Relaxed structures from a DFT study of Sb on Cu's site at the 1/2⟨110⟩ edge dislocation in Cu (Fm-3m)

They can include metastable forms and reference structures, such as a clean host or a free molecule. Learned potentials proposed many of the starting structures, and made any amorphous part.

The defect in the dipole's cell (Cu743Sb), relaxed in PBEsol with the first 506 atoms held:
744
Lattice="39.2928 0 0 0.0652 24.6673 2.1821 0 0 8.7284" pbc="T T T"
Cu 5.089 1.185 0.643
Cu 7.713 1.241 0.63
Cu 12.999 1.242 0.629
Cu 15.63 1.194 0.639
Cu 10.354 1.254 0.627
Cu 18.799 7.198 0.646
Cu 23.487 0.863 0.704
Cu 20.872 0.974 0.684
Cu 18.251 1.096 0.66
Cu 4.413 7.314 0.707
Cu 16.393 7.328 0.745
Cu 6.801 7.376 0.841
Cu 14.007 7.36 0.882
Cu 9.194 7.347 0.952
Cu 11.606 7.337 0.968
Cu 11.69 3.262 1.247
Cu 1.09 3.043 1.344
Cu 19.637 3.057 1.338
Cu 3.714 3.163 1.313
Cu 6.355 3.248 1.277
Cu 14.358 3.248 1.267
Cu 17.007 3.177 1.303
Cu 9.016 3.266 1.251
Cu 25.071 9.005 1.345
Cu 27.552 8.967 1.328
Cu 30.038 8.955 1.322
Cu 32.524 8.962 1.328
Cu 35.009 8.998 1.342
Cu 27.433 2.8 1.384
Cu 22.25 2.94 1.364
Cu 24.846 2.852 1.379
Cu 22.6 9.085 1.366
Cu 37.483 9.075 1.36
Cu 0.648 9.191 1.385
Cu 20.147 9.207 1.397
Cu 3.089 9.328 1.43
Cu 17.708 9.346 1.448
Cu 22.742 15.31 1.433
Cu 5.526 9.432 1.498
Cu 15.269 9.433 1.52
Cu 20.303 15.45 1.482
Cu 5.437 15.64 1.531
Cu 15.375 15.643 1.532
Cu 17.848 15.568 1.511
Cu 7.921 15.679 1.546
Cu 12.893 15.679 1.548
Cu 10.399 9.442 1.607
Cu 12.832 9.444 1.587
Cu 7.966 9.455 1.571
Cu 10.407 15.689 1.554
Cu 10.356 5.27 1.825
Cu 13.034 5.269 1.841
Cu 4.961 5.233 1.935
Cu 15.742 5.24 1.909
Cu 7.671 5.276 1.856
Cu 21.044 5.02 2.031
Cu 38.989 5.01 2.039
Cu 2.3 5.124 2.001
Cu 18.425 5.138 1.986
Cu 28.745 4.833 2.072
Cu 31.298 4.831 2.073
Cu 23.625 4.925 2.056
Cu 26.189 4.862 2.068
Cu 33.853 4.858 2.071
Cu 36.414 4.918 2.061
Cu 23.883 11.112 2.106
Cu 26.346 11.054 2.075
Cu 21.429 11.22 2.137
Cu 24.061 17.325 2.143
Cu 1.818 11.341 2.164
Cu 18.982 11.357 2.171
Cu 4.266 11.46 2.203
Cu 6.72 11.522 2.248
Cu 16.533 11.468 2.212
Cu 21.652 17.459 2.234
Cu 24.803 23.457 2.235
Cu 22.181 23.559 2.213
Cu 19.561 23.681 2.189
Cu 3.9 23.779 2.171
Cu 16.947 23.789 2.17
Cu 6.506 23.856 2.16
Cu 9.114 23.892 2.158
Cu 11.727 23.894 2.159
Cu 14.338 23.862 2.16
Cu 9.175 11.532 2.286
Cu 11.625 11.528 2.291
Cu 14.078 11.518 2.26
Cu 19.193 17.585 2.266
Cu 6.636 17.729 2.274
Cu 14.188 17.732 2.275
Cu 16.699 17.677 2.273
Cu 9.154 17.755 2.276
Cu 11.671 17.755 2.277
Cu 3.779 1.138 2.835
Cu 6.399 1.22 2.817
Cu 14.316 1.224 2.814
Cu 16.941 1.15 2.831
Cu 9.031 1.251 2.81
Cu 11.678 1.251 2.809
Cu 24.998 6.94 2.784
Cu 27.512 6.899 2.781
Cu 30.03 6.886 2.78
Cu 32.547 6.896 2.782
Cu 35.064 6.934 2.784
Cu 22.495 7.017 2.787
Cu 37.572 7.008 2.784
Cu 0.765 7.115 2.794
Cu 20.02 7.13 2.805
Cu 3.209 7.248 2.841
Cu 25.143 13.148 2.826
Cu 24.791 0.82 2.893
Cu 22.18 0.915 2.877
Cu 19.562 1.036 2.854
Cu 17.591 7.269 2.869
Cu 22.69 13.235 2.871
Cu 20.244 13.369 2.907
Cu 3.01 13.484 2.937
Cu 17.794 13.494 2.938
Cu 5.608 7.36 2.953
Cu 15.2 7.36 2.996
Cu 5.47 13.57 2.965
Cu 7.936 13.607 2.993
Cu 10.403 13.612 3.007
Cu 12.869 13.604 2.997
Cu 15.334 13.572 2.97
Cu 20.692 19.578 3.042
Cu 18.099 19.684 3.009
Cu 5.306 19.753 2.991
Cu 7.864 19.8 2.985
Cu 10.417 19.815 2.985
Cu 12.971 19.803 2.987
Cu 15.529 19.76 2.993
Cu 12.81 7.347 3.118
Cu 7.995 7.365 3.088
Cu 23.334 19.458 3.099
Cu 10.399 7.336 3.155
Cu 7.683 3.263 3.444
Cu 10.353 3.264 3.428
Cu 13.026 3.259 3.437
Cu 20.946 2.996 3.534
Cu 2.4 3.104 3.512
Cu 18.324 3.12 3.504
Cu 5.032 3.214 3.477
Cu 15.685 3.222 3.467
Cu 23.833 9.04 3.537
Cu 26.311 8.982 3.518
Cu 28.795 8.958 3.506
Cu 31.281 8.956 3.506
Cu 33.767 8.975 3.517
Cu 36.248 9.031 3.533
Cu 26.14 2.821 3.565
Cu 23.549 2.892 3.555
Cu 21.371 9.142 3.562
Cu 38.715 9.129 3.553
Cu 1.87 9.259 3.587
Cu 18.926 9.278 3.602
Cu 4.307 9.389 3.643
Cu 23.96 15.253 3.582
Cu 21.523 15.38 3.643
Cu 14.05 9.445 3.74
Cu 16.489 9.4 3.664
Cu 6.747 9.452 3.719
Cu 19.077 15.513 3.68
Cu 4.199 15.605 3.705
Cu 16.613 15.611 3.704
Cu 6.678 15.664 3.721
Cu 9.164 15.687 3.733
Cu 11.65 15.686 3.735
Cu 14.135 15.665 3.723
Cu 22.108 21.536 3.732
Cu 19.487 21.659 3.703
Cu 6.545 21.821 3.673
Cu 14.296 21.827 3.674
Cu 16.885 21.76 3.683
Cu 9.128 21.856 3.671
Cu 11.711 21.858 3.672
Cu 9.183 9.448 3.778
Cu 11.615 9.441 3.786
Cu 9.018 5.274 4.016
Cu 11.693 5.269 4.009
Cu 17.093 5.196 4.133
Cu 6.315 5.265 4.074
Cu 14.385 5.262 4.051
Cu 24.909 4.889 4.246
Cu 35.132 4.884 4.25
Cu 22.338 4.968 4.228
Cu 37.699 4.961 4.234
Cu 0.993 5.065 4.204
Cu 19.741 5.077 4.194
Cu 3.622 5.183 4.154
Cu 27.579 11.041 4.244
Cu 27.468 4.844 4.253
Cu 30.021 4.828 4.255
Cu 32.575 4.841 4.255
Cu 25.114 11.077 4.273
Cu 22.654 11.16 4.304
Cu 20.205 11.288 4.336
Cu 5.203 23.822 4.347
Cu 15.642 23.831 4.346
Cu 7.809 23.879 4.34
Cu 10.42 23.897 4.341
Cu 13.033 23.882 4.341
Cu 3.041 11.406 4.365
Cu 17.758 11.419 4.373
Cu 5.492 11.499 4.407
Cu 15.305 11.501 4.418
Cu 22.862 17.388 4.38
Cu 20.428 17.526 4.438
Cu 23.492 23.503 4.407
Cu 20.87 23.62 4.383
Cu 18.253 23.739 4.361
Cu 7.948 11.531 4.452
Cu 10.4 11.53 4.475
Cu 12.851 11.526 4.461
Cu 17.949 17.636 4.453
Cu 5.379 17.704 4.455
Cu 7.895 17.745 4.457
Cu 12.93 17.747 4.459
Cu 15.445 17.709 4.456
Cu 10.413 17.758 4.459
Cu 20.872 0.974 5.048
Cu 18.251 1.096 5.024
Cu 5.089 1.185 5.007
Cu 7.713 1.241 4.994
Cu 12.999 1.242 4.993
Cu 15.63 1.194 5.003
Cu 10.354 1.254 4.991
Cu 26.254 6.915 4.964
Cu 28.771 6.889 4.962
Cu 31.288 6.888 4.963
Cu 33.806 6.911 4.966
Cu 23.744 6.974 4.967
Cu 36.32 6.966 4.966
Cu 21.253 7.069 4.975
Cu 38.819 7.058 4.969
Cu 1.993 7.179 4.992
Cu 18.799 7.198 5.011
Cu 23.916 13.183 5.031
Cu 23.487 0.863 5.068
Cu 4.413 7.314 5.071
Cu 16.393 7.328 5.109
Cu 21.467 13.3 5.072
Cu 19.02 13.436 5.105
Cu 4.239 13.533 5.133
Cu 16.565 13.54 5.136
Cu 6.801 7.376 5.206
Cu 14.007 7.36 5.246
Cu 6.703 13.594 5.162
Cu 9.17 13.612 5.185
Cu 11.636 13.61 5.187
Cu 14.101 13.593 5.167
Cu 22.005 19.517 5.248
Cu 19.391 19.634 5.205
Cu 16.812 19.727 5.182
Cu 6.586 19.781 5.169
Cu 9.141 19.811 5.166
Cu 11.694 19.812 5.167
Cu 14.249 19.785 5.171
Cu 9.194 7.347 5.316
Cu 11.606 7.337 5.332
Cu 6.355 3.248 5.641
Cu 14.358 3.248 5.632
Cu 9.016 3.266 5.615
Cu 11.69 3.262 5.612
Cu 27.433 2.8 5.749
Cu 22.25 2.94 5.728
Cu 24.846 2.852 5.743
Cu 1.09 3.043 5.708
Cu 19.637 3.057 5.702
Cu 3.714 3.163 5.677
Cu 17.007 3.177 5.668
Cu 25.071 9.005 5.709
Cu 27.552 8.967 5.693
Cu 30.038 8.955 5.686
Cu 32.524 8.962 5.692
Cu 35.009 8.998 5.707
Cu 22.6 9.085 5.73
Cu 37.483 9.075 5.724
Cu 0.648 9.191 5.75
Cu 20.147 9.207 5.761
Cu 3.089 9.328 5.794
Cu 17.708 9.346 5.812
Cu 22.742 15.31 5.798
Cu 20.303 15.45 5.846
Cu 5.526 9.432 5.862
Cu 15.269 9.433 5.884
Cu 7.966 9.455 5.936
Cu 5.437 15.64 5.896
Cu 15.375 15.643 5.896
Cu 17.848 15.568 5.875
Cu 7.921 15.679 5.91
Cu 10.407 15.689 5.918
Cu 12.893 15.679 5.912
Cu 23.424 21.477 5.933
Cu 20.795 21.598 5.898
Cu 18.184 21.713 5.874
Cu 5.251 21.791 5.859
Cu 7.837 21.843 5.854
Cu 13.003 21.847 5.855
Cu 15.589 21.798 5.86
Cu 10.42 21.861 5.854
Cu 10.399 9.442 5.971
Cu 12.832 9.444 5.951
Cu 7.671 5.276 6.22
Cu 10.356 5.27 6.189
Cu 13.034 5.268 6.205
Cu 18.425 5.138 6.35
Cu 4.961 5.233 6.299
Cu 15.742 5.24 6.273
Cu 28.745 4.833 6.436
Cu 31.298 4.831 6.437
Cu 23.625 4.925 6.421
Cu 26.189 4.862 6.432
Cu 33.853 4.858 6.435
Cu 36.414 4.918 6.425
Cu 21.044 5.02 6.395
Cu 38.989 5.01 6.403
Cu 2.3 5.124 6.365
Cu 26.346 11.054 6.439
Cu 23.883 11.112 6.471
Cu 21.429 11.22 6.501
Cu 1.818 11.341 6.528
Cu 18.982 11.357 6.535
Cu 24.061 17.325 6.507
Cu 3.9 23.779 6.536
Cu 16.947 23.789 6.534
Cu 6.506 23.856 6.524
Cu 9.114 23.892 6.523
Cu 11.727 23.894 6.523
Cu 14.338 23.862 6.525
Cu 4.266 11.46 6.567
Cu 6.72 11.522 6.612
Cu 9.175 11.532 6.65
Cu 14.078 11.518 6.624
Cu 16.533 11.468 6.577
Cu 21.652 17.459 6.599
Cu 19.193 17.585 6.631
Cu 6.636 17.729 6.638
Cu 14.188 17.732 6.639
Cu 16.699 17.677 6.637
Cu 9.154 17.755 6.641
Cu 11.671 17.755 6.642
Cu 24.803 23.457 6.599
Cu 22.181 23.559 6.577
Cu 19.561 23.681 6.553
Cu 11.625 11.528 6.655
Cu 24.998 6.94 7.148
Cu 27.512 6.899 7.145
Cu 30.03 6.886 7.144
Cu 32.547 6.896 7.146
Cu 35.064 6.934 7.148
Cu 37.572 7.008 7.148
Cu 22.18 0.915 7.241
Cu 19.562 1.036 7.218
Cu 3.779 1.138 7.199
Cu 6.399 1.22 7.181
Cu 14.316 1.224 7.178
Cu 16.941 1.15 7.195
Cu 9.031 1.251 7.173
Cu 11.678 1.251 7.173
Cu 22.495 7.017 7.151
Cu 0.765 7.115 7.157
Cu 20.02 7.13 7.168
Cu 3.209 7.248 7.204
Cu 17.591 7.269 7.233
Cu 25.143 13.148 7.19
Cu 22.69 13.235 7.235
Cu 24.791 0.82 7.256
Cu 5.608 7.36 7.316
Cu 20.244 13.369 7.271
Cu 3.01 13.484 7.302
Cu 17.794 13.494 7.303
Cu 5.47 13.57 7.33
Cu 15.334 13.572 7.334
Cu 7.864 19.8 7.349
Cu 10.417 19.815 7.349
Cu 15.2 7.36 7.36
Cu 7.936 13.607 7.357
Cu 10.403 13.612 7.371
Cu 12.869 13.604 7.362
Cu 20.692 19.578 7.406
Cu 18.099 19.684 7.374
Cu 5.306 19.753 7.355
Cu 12.971 19.803 7.351
Cu 15.529 19.76 7.357
Cu 10.399 7.336 7.519
Cu 12.809 7.347 7.482
Cu 7.995 7.365 7.452
Cu 23.334 19.458 7.463
Cu 5.032 3.214 7.841
Cu 15.685 3.222 7.83
Cu 7.683 3.263 7.808
Cu 10.353 3.264 7.792
Cu 13.026 3.259 7.801
Cu 26.14 2.821 7.929
Cu 23.549 2.892 7.919
Cu 20.946 2.996 7.898
Cu 2.4 3.104 7.875
Cu 18.324 3.12 7.868
Cu 23.833 9.04 7.901
Cu 26.311 8.982 7.882
Cu 28.795 8.958 7.869
Cu 31.281 8.956 7.869
Cu 33.767 8.975 7.881
Cu 36.248 9.031 7.896
Cu 21.371 9.142 7.926
Cu 38.715 9.129 7.917
Cu 23.96 15.253 7.947
Cu 1.87 9.259 7.951
Cu 18.926 9.278 7.965
Cu 4.307 9.389 8.007
Cu 16.489 9.4 8.028
Cu 21.523 15.379 8.007
Cu 19.077 15.513 8.045
Cu 6.545 21.821 8.037
Cu 14.296 21.827 8.038
Cu 16.885 21.76 8.048
Cu 9.128 21.856 8.036
Cu 11.711 21.858 8.036
Cu 9.183 9.448 8.142
Cu 14.05 9.445 8.104
Cu 6.747 9.452 8.083
Cu 4.199 15.605 8.07
Cu 16.613 15.611 8.069
Cu 6.678 15.664 8.086
Cu 9.164 15.687 8.098
Cu 11.65 15.686 8.099
Cu 14.135 15.665 8.088
Cu 22.108 21.536 8.097
Cu 19.487 21.659 8.067
Cu 11.615 9.441 8.15
Cu 6.315 5.265 8.438
Cu 9.018 5.274 8.38
Cu 11.693 5.269 8.373
Cu 14.385 5.262 8.414
Cu 3.622 5.183 8.518
Cu 17.093 5.196 8.497
Cu 27.468 4.844 8.616
Cu 30.021 4.828 8.618
Cu 32.575 4.841 8.619
Cu 24.909 4.889 8.609
Cu 35.132 4.884 8.613
Cu 22.338 4.968 8.592
Cu 37.699 4.961 8.597
Cu 0.993 5.065 8.568
Cu 19.741 5.077 8.558
Cu 27.579 11.041 8.608
Cu 25.114 11.077 8.637
Cu 22.654 11.16 8.668
Cu 20.205 11.288 8.699
Cu 3.041 11.406 8.729
Cu 17.758 11.419 8.737
Cu 22.862 17.388 8.744
Cu 20.87 23.62 8.748
Cu 18.253 23.739 8.725
Cu 5.203 23.822 8.711
Cu 15.642 23.831 8.711
Cu 7.809 23.879 8.705
Cu 10.42 23.897 8.706
Cu 13.033 23.882 8.706
Cu 5.492 11.499 8.771
Cu 7.948 11.531 8.816
Cu 10.4 11.53 8.839
Cu 12.851 11.526 8.825
Cu 15.305 11.501 8.782
Cu 20.428 17.526 8.803
Cu 17.949 17.636 8.818
Cu 5.379 17.704 8.82
Cu 7.895 17.745 8.822
Cu 12.93 17.747 8.823
Cu 15.445 17.709 8.821
Cu 10.413 17.758 8.824
Cu 23.492 23.503 8.771
Cu 26.254 6.915 9.328
Cu 28.771 6.889 9.326
Cu 31.288 6.888 9.327
Cu 33.806 6.911 9.329
Cu 23.744 6.974 9.331
Cu 36.32 6.966 9.33
Cu 21.253 7.069 9.338
Cu 38.819 7.058 9.332
Cu 1.993 7.179 9.356
Cu 23.916 13.183 9.396
Cu 21.467 13.3 9.436
Cu 19.02 13.436 9.47
Cu 4.239 13.533 9.498
Cu 16.565 13.54 9.501
Cu 6.703 13.594 9.527
Cu 9.17 13.612 9.549
Cu 14.101 13.593 9.532
Cu 16.812 19.727 9.546
Cu 6.586 19.781 9.534
Cu 9.141 19.811 9.531
Cu 11.694 19.812 9.532
Cu 14.249 19.785 9.536
Cu 11.636 13.61 9.552
Cu 22.005 19.517 9.613
Cu 19.391 19.634 9.57
Cu 18.184 21.713 10.239
Cu 5.251 21.791 10.224
Cu 7.837 21.843 10.218
Cu 13.003 21.847 10.22
Cu 15.589 21.798 10.224
Cu 10.42 21.861 10.219
Cu 23.424 21.477 10.297
Cu 20.795 21.598 10.263
Cu 26.093 0.789 0.715
Cu 28.703 0.755 0.714
Cu 31.316 0.758 0.708
Cu 33.925 0.791 0.703
Cu 36.534 0.866 0.695
Cu 39.146 0.968 0.683
Cu 2.471 1.085 0.664
Cu 30.016 2.786 1.383
Cu 32.598 2.801 1.381
Cu 35.183 2.851 1.376
Cu 37.776 2.935 1.364
Cu 25.178 15.215 1.363
Cu 34.928 15.174 1.374
Cu 37.369 15.29 1.44
Cu 0.511 15.44 1.484
Cu 2.966 15.558 1.512
Cu 28.838 17.298 1.921
Cu 31.246 17.291 1.915
Cu 33.638 17.174 1.993
Cu 26.445 17.278 2.014
Cu 28.811 11.033 2.054
Cu 31.276 11.026 2.054
Cu 33.744 11.037 2.076
Cu 36.211 11.094 2.104
Cu 38.666 11.205 2.13
Cu 36.058 17.285 2.156
Cu 38.468 17.452 2.242
Cu 27.422 23.409 2.249
Cu 30.066 23.396 2.241
Cu 32.709 23.407 2.23
Cu 35.348 23.466 2.214
Cu 37.97 23.56 2.204
Cu 1.295 23.675 2.191
Cu 1.636 17.574 2.266
Cu 4.128 17.668 2.271
Cu 27.596 13.116 2.781
Cu 30.047 13.11 2.764
Cu 32.498 13.095 2.786
Cu 34.957 13.117 2.832
Cu 27.393 0.772 2.9
Cu 30.001 0.762 2.899
Cu 32.623 0.769 2.887
Cu 35.228 0.821 2.881
Cu 37.845 0.918 2.876
Cu 1.165 1.028 2.858
Cu 37.412 13.215 2.871
Cu 0.563 13.356 2.905
Cu 0.188 19.571 3.029
Cu 2.752 19.674 3.004
Cu 36.918 19.452 3.058
Cu 26.02 19.383 3.177
Cu 28.69 19.373 3.227
Cu 31.289 19.373 3.241
Sb 34.088 19.388 3.191
Cu 39.078 2.989 3.538
Cu 26.398 15.197 3.508
Cu 28.831 15.196 3.457
Cu 31.263 15.189 3.457
Cu 33.7 15.154 3.52
Cu 28.722 2.793 3.567
Cu 31.308 2.789 3.565
Cu 33.89 2.82 3.563
Cu 36.477 2.888 3.553
Cu 36.151 15.216 3.593
Cu 38.585 15.369 3.647
Cu 1.736 15.503 3.682
Cu 38.071 21.545 3.724
Cu 1.375 21.655 3.702
Cu 3.962 21.753 3.684
Cu 24.738 21.431 3.771
Cu 27.379 21.391 3.802
Cu 30.022 21.399 3.812
Cu 32.634 21.445 3.821
Cu 35.488 21.49 3.766
Cu 27.639 17.286 4.14
Cu 30.042 17.3 4.092
Cu 30.045 11.03 4.233
Cu 32.51 11.03 4.247
Cu 32.445 17.251 4.157
Cu 34.978 11.059 4.274
Cu 37.439 11.145 4.3
Cu 0.596 11.273 4.329
Cu 34.873 17.187 4.31
Cu 25.253 17.286 4.262
Cu 37.263 17.378 4.399
Cu 0.404 17.517 4.442
Cu 26.108 23.429 4.427
Cu 28.73 23.408 4.434
Cu 31.36 23.425 4.43
Cu 34.03 23.427 4.4
Cu 36.679 23.526 4.401
Cu 39.288 23.621 4.383
Cu 2.601 23.731 4.364
Cu 2.881 17.626 4.452
Cu 28.822 13.112 4.95
Cu 39.149 0.97 5.05
Cu 2.473 1.086 5.03
Cu 26.37 13.126 4.984
Cu 31.275 13.11 4.953
Cu 33.727 13.105 4.992
Cu 36.184 13.161 5.037
Cu 31.32 0.75 5.071
Cu 26.09 0.791 5.081
Cu 28.698 0.76 5.082
Cu 33.926 0.78 5.065
Cu 36.532 0.858 5.057
Cu 38.632 13.287 5.071
Cu 1.785 13.424 5.104
Cu 38.175 19.514 5.232
Cu 1.468 19.625 5.199
Cu 4.031 19.718 5.178
Cu 24.671 19.411 5.318
Cu 27.364 19.372 5.391
Cu 30.014 19.374 5.426
Cu 35.555 19.392 5.359
Cu 32.632 19.369 5.478
Cu 30.048 15.195 5.632
Cu 30.018 2.783 5.747
Cu 32.6 2.796 5.745
Cu 35.182 2.846 5.74
Cu 37.774 2.932 5.727
Cu 25.179 15.214 5.727
Cu 27.616 15.194 5.658
Cu 32.484 15.184 5.67
Cu 34.924 15.18 5.754
Cu 37.363 15.295 5.807
Cu 0.509 15.441 5.848
Cu 2.965 15.558 5.876
Cu 34.073 21.387 5.946
Cu 36.758 21.486 5.925
Cu 0.077 21.599 5.895
Cu 2.669 21.706 5.875
Cu 26.058 21.4 5.971
Cu 28.701 21.39 5.994
Cu 31.348 21.4 6
Cu 28.837 17.296 6.286
Cu 31.247 17.293 6.288
Cu 28.81 11.031 6.417
Cu 31.277 11.029 6.418
Cu 33.744 11.042 6.442
Cu 26.444 17.277 6.378
Cu 33.655 17.263 6.392
Cu 36.21 11.098 6.47
Cu 38.666 11.206 6.495
Cu 36.053 17.299 6.539
Cu 38.469 17.453 6.609
Cu 1.637 17.575 6.63
Cu 4.128 17.668 6.636
Cu 27.417 23.413 6.616
Cu 30.049 23.406 6.617
Cu 32.712 23.398 6.582
Cu 35.346 23.451 6.569
Cu 37.979 23.562 6.574
Cu 1.298 23.677 6.557
Cu 27.596 13.116 7.145
Cu 30.045 13.106 7.127
Cu 35.228 0.817 7.245
Cu 37.835 0.908 7.235
Cu 1.162 1.026 7.222
Cu 32.499 13.106 7.151
Cu 34.957 13.127 7.2
Cu 37.41 13.22 7.236
Cu 30.014 0.746 7.256
Cu 27.397 0.768 7.264
Cu 32.623 0.761 7.252
Cu 0.561 13.358 7.27
Cu 36.87 19.45 7.436
Cu 0.18 19.57 7.393
Cu 2.751 19.674 7.368
Cu 26.021 19.383 7.541
Cu 34.113 19.372 7.538
Cu 28.696 19.371 7.593
Cu 31.34 19.367 7.608
Cu 28.83 15.194 7.821
Cu 31.259 15.183 7.821
Cu 28.726 2.787 7.929
Cu 31.308 2.788 7.928
Cu 33.89 2.82 7.925
Cu 36.477 2.888 7.916
Cu 39.076 2.985 7.9
Cu 26.398 15.197 7.872
Cu 33.701 15.175 7.887
Cu 36.147 15.231 7.963
Cu 38.581 15.373 8.012
Cu 1.735 15.503 8.046
Cu 3.962 21.753 8.048
Cu 24.738 21.431 8.135
Cu 32.728 21.372 8.122
Cu 35.417 21.422 8.087
Cu 38.062 21.538 8.085
Cu 1.372 21.653 8.067
Cu 27.381 21.389 8.168
Cu 30.035 21.387 8.175
Cu 27.638 17.286 8.505
Cu 30.041 17.298 8.453
Cu 32.448 17.26 8.493
Cu 30.043 11.026 8.596
Cu 32.51 11.03 8.609
Cu 34.978 11.061 8.637
Cu 25.253 17.286 8.626
Cu 34.845 17.26 8.635
Cu 37.44 11.145 8.664
Cu 0.597 11.272 8.692
Cu 36.655 23.5 8.749
Cu 39.28 23.617 8.747
Cu 2.599 23.73 8.728
Cu 37.248 17.383 8.761
Cu 0.401 17.515 8.804
Cu 2.878 17.625 8.816
Cu 26.108 23.428 8.792
Cu 28.739 23.401 8.798
Cu 31.395 23.389 8.776
Cu 34.03 23.423 8.754
Cu 26.369 13.126 9.348
Cu 28.82 13.11 9.314
Cu 31.269 13.099 9.314
Cu 33.727 13.102 9.355
Cu 36.187 13.16 9.4
Cu 38.635 13.285 9.433
Cu 1.786 13.424 9.468
Cu 4.031 19.717 9.542
Cu 35.575 19.397 9.592
Cu 38.181 19.511 9.588
Cu 1.468 19.623 9.56
Cu 24.671 19.411 9.683
Cu 32.684 19.358 9.691
Cu 27.364 19.372 9.753
Cu 30.023 19.371 9.78
Cu 27.614 15.194 10.024
Cu 30.041 15.192 9.995
Cu 32.47 15.157 10.024
Cu 34.082 21.43 10.245
Cu 2.669 21.705 10.238
Cu 26.057 21.4 10.334
Cu 31.377 21.383 10.331
Cu 36.751 21.485 10.265
Cu 0.073 21.597 10.258
Cu 28.71 21.386 10.355
